Relaxed crystal structures

AgCoF3 (P21/m), relaxed in r2SCAN+U:
{"group": "P2_1/m", "cell": {"a": 3.052, "b": 7.636, "c": 5.537, "beta": 105.75}, "sites": [["Ag", "2e", 0.2475, 0.25, 0.5072], ["Co", "2a", 0, 0, 0], ["F", "2e", 0.9239, 0.25, 0.8848], ["F", "4f", 0.3733, 0.5454, 0.7466]]}

AgCoF3 (Cmmm), relaxed in r2SCAN+U:
{"group": "Cmmm", "cell": {"a": 4.189, "b": 4.436, "c": 6.606}, "sites": [["Ag", "2a", 0, 0, 0], ["Co", "2c", 0.5, 0, 0.5], ["F", "2d", 0, 0, 0.5], ["F", "4l", 0, 0.5, 0.2117]]}

AgZnF3 (P4/mmm), no spin, relaxed in r2SCAN+U:
{"group": "P4/mmm", "cell": {"a": 3.068, "c": 6.513}, "sites": [["Ag", "1a", 0, 0, 0], ["Zn", "1d", 0.5, 0.5, 0.5], ["F", "1b", 0, 0, 0.5], ["F", "2h", 0.5, 0.5, 0.2121]]}

AgCoF3 (C2/m), relaxed in r2SCAN+U:
{"group": "C2/m", "cell": {"a": 5.255, "b": 9.665, "c": 5.834, "beta": 102.05}, "sites": [["Ag", "4h", 0, 0.358, 0.5], ["Co", "4g", 0, 0.1578, 0], ["F", "4i", 0.1918, 0, 0.1962], ["F", "8j", 0.2443, 0.2986, 0.2077]]}
